Relaxed structures: P42/mnm MgSb2O6(001) on R-3 BaSnF6(01-12)

3 cells of MgSb2O6(001) on 2 of BaSnF6(01-12), with [100] along [01-1-1]; the film is strained by +4.9% and +4.9% in the plane and −2.4% along its normal. The learned potential PET-MAD placed the film on the substrate, for up to three pairs of terminations. DFT then relaxed up to 6 Å on each side of the interface, with the rest of the substrate held and the rest of the film rigid, and the same atoms of each slab alone.

The interface (12 Ba, 72 F, 12 Mg, 72 O, 24 Sb and 12 Sn atoms), relaxed in r2SCAN+rVV10:
204
Lattice="4.8797 0 0 0 14.64 0 0 0 50.4" pbc="T T F"
F 3.314 6.936 6.557
F 3.314 14.256 6.557
F 0.232 1.645 7.55
F 0.232 8.965 7.55
F 0.679 5.899 7.821
F 0.679 13.218 7.821
Sn 4.227 7.311 8.201
Sn 4.227 14.631 8.201
Ba 1.837 3.636 8.501
Ba 1.837 10.956 8.501
F 2.714 1.14 8.869
F 2.714 8.46 8.869
F 3.203 5.864 9.185
F 3.203 13.184 9.185
F 4.195 3.308 9.755
F 4.195 10.628 9.755
F 0.084 0.346 10.029
F 0.084 7.666 10.029
F 0.944 5.145 10.723
F 0.944 12.465 10.723
F 1.539 2.564 11.053
F 1.539 9.884 11.053
Ba 2.449 7.314 11.473
Ba 2.449 14.633 11.473
Sn 4.864 3.664 11.593
Sn 4.864 10.984 11.593
F 3.284 4.735 12.075
F 3.284 12.055 12.075
F 3.926 2.158 12.444
F 3.926 9.478 12.444
F 4.809 6.905 12.927
F 4.809 14.225 12.927
F 0.676 4.075 13.385
F 0.676 11.395 13.385
F 1.56 1.502 13.868
F 1.56 8.822 13.868
F 2.182 6.233 14.227
F 2.182 13.553 14.227
Sn 0.608 0 14.74
Ba 3.048 3.66 14.74
Sn 0.608 7.32 14.74
Ba 3.048 10.98 14.74
F 3.914 1.087 15.253
F 3.914 8.407 15.253
F 4.536 5.818 15.613
F 4.536 13.138 15.613
F 0.54 3.245 16.096
F 0.54 10.565 16.096
F 1.287 0.415 16.554
F 1.287 7.735 16.554
F 2.17 5.162 17.037
F 2.17 12.482 17.037
F 2.793 2.573 17.396
F 2.793 9.893 17.396
Ba 3.659 0 17.909
Sn 1.219 3.66 17.909
Ba 3.659 7.32 17.909
Sn 1.219 10.98 17.909
F 4.524 4.747 18.423
F 4.524 12.067 18.423
F 0.267 2.158 18.782
F 0.267 9.478 18.782
F 1.15 6.905 19.265
F 1.15 14.225 19.265
F 1.898 4.075 19.723
F 1.898 11.395 19.723
F 2.879 8.802 20.199
F 2.666 1.568 20.372
F 3.444 6.193 20.524
F 3.365 13.623 20.628
Sn 1.897 7.3 21.02
Sn 1.73 -0.001 21.117
Ba 4.249 11.055 21.068
Ba 4.234 3.668 21.266
F 0.458 8.549 21.492
F 0.171 1.103 21.577
F 0.876 5.84 21.834
F 0.903 13.026 21.869
F 2.616 7.567 22.825
F 2.284 0.356 22.97
F 4.015 9.788 23.313
F 3.68 12.197 23.546
F 1.239 3.87 23.558
F 1.565 10.457 23.584
F 3.968 2.54 23.802
F 3.858 5.236 23.865
Ba 0.132 7.639 24.081
Ba 4.333 14.563 24.502
Sn 3.081 10.719 24.779
Sn 4.791 3.933 24.998
F 1.062 1.769 25.339
F 2.902 8.636 25.327
F 2.073 12.942 25.303
F 1.053 5.791 25.55
F 0.096 11.055 25.671
F 2.864 3.592 25.817
O 0.549 8.333 26.701
O 2.599 10.84 26.664
O 3.197 0.981 26.795
O 3.415 6.01 26.821
O 0.425 3.641 26.88
O 0.04 13.555 26.866
Sb 1.904 2.306 27.073
Sb 1.924 7.1 27.071
Sb 1.323 12.227 27.056
Mg 4.399 9.383 28.308
Mg 4.069 14.594 28.338
Mg 4.23 4.837 28.352
O 0.867 1.428 28.506
O 0.66 11.136 28.544
O 2.48 13.008 28.461
O 2.693 3.303 28.563
O 0.964 6.22 28.552
O 2.728 8.148 28.556
O 3.202 0.875 30.024
O 0.286 3.803 30.022
O 3.273 5.763 30.029
O 0.315 8.648 30.039
O 3.169 10.597 30.014
Sb 1.716 12.059 30.039
O 0.227 13.541 30.011
Sb 1.74 2.347 30.062
Sb 1.798 7.198 30.075
Sb 4.176 9.656 31.441
O 2.692 13.056 31.436
Sb 4.176 14.521 31.442
O 0.763 1.362 31.456
O 2.724 3.311 31.466
Sb 4.201 4.768 31.455
O 0.805 6.227 31.467
O 2.749 8.173 31.479
O 0.746 11.113 31.462
O 3.269 0.781 32.997
Mg 1.744 2.33 32.996
O 0.223 3.879 32.997
O 3.269 5.662 32.997
Mg 1.744 7.21 32.996
O 0.223 8.759 32.997
O 3.269 10.541 32.997
Mg 1.744 12.09 32.996
O 0.223 13.639 32.997
O 0.769 1.367 34.547
O 2.727 3.286 34.545
Sb 4.186 4.769 34.535
O 0.769 6.247 34.547
O 2.727 8.166 34.545
Sb 4.186 9.649 34.535
O 0.769 11.127 34.547
O 2.727 13.046 34.545
Sb 4.186 14.529 34.535
O 3.205 0.848 35.962
Sb 1.747 2.33 35.974
O 0.285 3.809 35.963
O 3.205 5.728 35.962
Sb 1.747 7.21 35.974
O 0.285 8.689 35.963
O 3.205 10.608 35.962
Sb 1.747 12.09 35.974
O 0.285 13.569 35.963
O 0.83 1.438 37.512
O 2.662 3.221 37.512
Mg 4.186 4.769 37.513
O 0.83 6.318 37.512
O 2.662 8.101 37.512
Mg 4.186 9.649 37.513
O 0.83 11.198 37.512
O 2.662 12.981 37.512
Mg 4.186 14.529 37.513
O 3.21 0.86 39.034
O 0.284 3.805 39.035
O 3.21 5.74 39.034
O 0.284 8.685 39.035
O 3.21 10.62 39.034
O 0.284 13.565 39.035
Sb 1.745 2.331 39.072
Sb 1.745 7.211 39.072
Sb 1.745 12.091 39.072
Sb 4.184 4.77 40.436
Sb 4.184 9.65 40.436
Sb 4.184 14.53 40.436
O 0.769 1.36 40.507
O 2.72 3.3 40.508
O 0.769 6.24 40.507
O 2.72 8.18 40.508
O 0.769 11.12 40.507
O 2.72 13.06 40.508
O 3.241 0.829 41.951
O 0.246 3.833 41.952
O 3.241 5.71 41.951
O 0.246 8.713 41.952
O 3.241 10.589 41.951
O 0.246 13.593 41.952
Mg 1.74 2.329 42.256
Mg 1.74 7.209 42.256
Mg 1.74 12.089 42.256
Sb 4.188 4.776 43.406
Sb 4.188 9.656 43.406
Sb 4.188 14.536 43.406
O 0.594 1.186 43.817
O 2.901 3.491 43.832
O 0.594 6.066 43.817
O 2.901 8.371 43.832
O 0.594 10.946 43.817
O 2.901 13.251 43.832

The strained slab of P42/mnm MgSb2O6(001) alone (12 Mg, 72 O and 24 Sb atoms), relaxed in r2SCAN+rVV10:
108
Lattice="4.8797 0 0 0 14.64 0 0 0 32" pbc="T T F"
O 2.537 11.362 7.052
O 2.914 1.134 7.729
O 3.048 5.916 7.75
O 0.402 3.71 7.813
O 0.495 8.465 7.827
O 0.202 13.72 7.911
Sb 1.488 12.408 8.097
Sb 1.66 2.404 8.213
Sb 1.787 7.187 8.214
Mg 4.061 0.006 9.366
Mg 4.197 4.757 9.358
Mg 4.448 9.486 9.454
O 2.739 8.145 9.646
O 0.799 11.207 9.557
O 2.611 13.08 9.596
O 0.757 1.471 9.68
O 2.659 3.301 9.656
O 0.844 6.284 9.674
O 3.189 0.892 11.116
O 0.283 3.829 11.116
O 3.239 5.761 11.107
O 0.344 8.683 11.142
O 3.231 10.619 11.074
Sb 1.75 12.105 11.111
O 0.267 13.573 11.105
Sb 1.739 2.359 11.183
Sb 1.797 7.207 11.187
Sb 4.199 4.788 12.542
Sb 4.199 9.688 12.538
O 0.787 11.131 12.533
O 2.725 13.064 12.535
Sb 4.186 14.538 12.53
O 0.759 1.386 12.572
O 2.727 3.332 12.57
O 0.792 6.256 12.571
O 2.766 8.192 12.57
O 3.279 0.804 14.09
Mg 1.754 2.352 14.089
O 0.233 3.901 14.089
O 3.279 5.684 14.09
Mg 1.754 7.232 14.089
O 0.233 8.781 14.089
O 3.279 10.564 14.09
Mg 1.754 12.112 14.089
O 0.233 13.661 14.089
O 0.778 1.389 15.64
O 2.737 3.308 15.638
Sb 4.195 4.792 15.628
O 0.778 6.269 15.64
O 2.737 8.188 15.638
Sb 4.195 9.672 15.628
O 0.778 11.149 15.64
O 2.737 13.068 15.638
Sb 4.195 14.552 15.628
O 3.215 0.87 17.055
Sb 1.756 2.352 17.066
O 0.294 3.831 17.055
O 3.215 5.75 17.055
Sb 1.756 7.232 17.066
O 0.294 8.711 17.055
O 3.215 10.63 17.055
Sb 1.756 12.112 17.066
O 0.294 13.591 17.055
O 0.839 1.46 18.604
O 2.672 3.243 18.605
Mg 4.195 4.791 18.605
O 0.839 6.34 18.604
O 2.672 8.123 18.605
Mg 4.195 9.671 18.605
O 0.839 11.22 18.604
O 2.672 13.003 18.605
Mg 4.195 14.551 18.605
O 3.219 0.882 20.127
O 0.293 3.827 20.128
O 3.219 5.763 20.127
O 0.293 8.707 20.128
O 3.219 10.643 20.127
O 0.293 13.587 20.128
Sb 1.754 2.353 20.165
Sb 1.754 7.233 20.165
Sb 1.754 12.113 20.165
Sb 4.193 4.793 21.529
Sb 4.193 9.672 21.529
Sb 4.193 14.552 21.529
O 0.778 1.382 21.599
O 2.73 3.322 21.6
O 0.778 6.262 21.599
O 2.73 8.202 21.6
O 0.778 11.142 21.599
O 2.73 13.082 21.6
O 3.25 0.852 23.043
O 0.255 3.855 23.045
O 3.25 5.732 23.043
O 0.255 8.735 23.045
O 3.25 10.612 23.043
O 0.255 13.615 23.045
Mg 1.749 2.351 23.349
Mg 1.749 7.231 23.349
Mg 1.749 12.111 23.349
Sb 4.197 4.798 24.499
Sb 4.197 9.678 24.499
Sb 4.197 14.558 24.499
O 0.603 1.208 24.91
O 2.911 3.513 24.924
O 0.603 6.088 24.91
O 2.911 8.393 24.924
O 0.603 10.968 24.91
O 2.911 13.273 24.924
